Y6Ga6Se2S (C2/m)

Y6Ga6Se2S was built from Y2Ga2Se (R-3m; itself a constructed crystal) by replacing 33.3% of the Se by S in an ordered pattern.

VASP relaxed the cell in r2SCAN, with PBE PAW potentials (S, Ga_d, Se, Y_sv), a 450 eV cutoff, Gaussian smearing of 0.1 eV. A copy was also relaxed with PBEsol (GPAW) and the machine-learned potential PET-MAD-S 1.6.

Computing times, on virtual CPUs of a shared Intel Xeon server
Method | k-points | One run
r2SCAN (VASP) | 5×5×4 | not given
r2SCAN (GPAW) | 5×5×4 | 32 min on 8 CPUs
PBEsol (GPAW) | 5×5×4 | 5.2 min on 4 CPUs
PET-MAD-S 1.6 | n/a | under 1 s on 1 CPU
One run is the wall time to compute the 15-atom cell from scratch, at fixed geometry with those k-points, plus any analysis of its bands, orbitals and charges, which differs between methods.

The formation energy's elemental references include the S8 molecule. The density of states is a broadened average over interpolated bands, and can be 20% or more from the value at the Fermi level itself. The k-mesh alone can make changes of about 3% in the density of states, so its trend here is hardly resolved.

Property | Method and value
Formation energy (eV/atom) | r2SCAN gives −1.369, PBEsol gives −1.240, PET-MAD-S 1.6 gives −1.362
Volume per atom (Å³) | r2SCAN gives 21.92, PBEsol gives 21.13, PET-MAD-S 1.6 gives 21.97
Bulk modulus (GPa) | PET-MAD-S 1.6 gives 73
Density of states within 0.4 eV of E_F (states/eV per atom) | r2SCAN gives 0.22, PBEsol gives 0.24

It has no band gap in r2SCAN, and the states at the Fermi level are mainly Y d.

At 0 K, PET-MAD-S 1.6 finds no imaginary vibration at the zone centre. Its r2SCAN energy of mixing from Y2Ga2Se and Y2Ga2S in the R-3m structure is +3 meV/atom.

{"space_group": "C2/m (No. 12)", "abc_angstrom": [7.094, 12.282, 7.912], "angles": [90, 107.42, 90], "sites": [["Ga", "4i", 0.1807, 0, 0.5383], ["Ga", "8j", 0.3207, 0.1674, 0.4601], ["S", "2a", 0, 0, 0], ["Se", "4g", 0, 0.3333, 0], ["Y", "8j", 0.4113, 0.3363, 0.2259], ["Y", "4i", 0.4029, 0, 0.2259]]}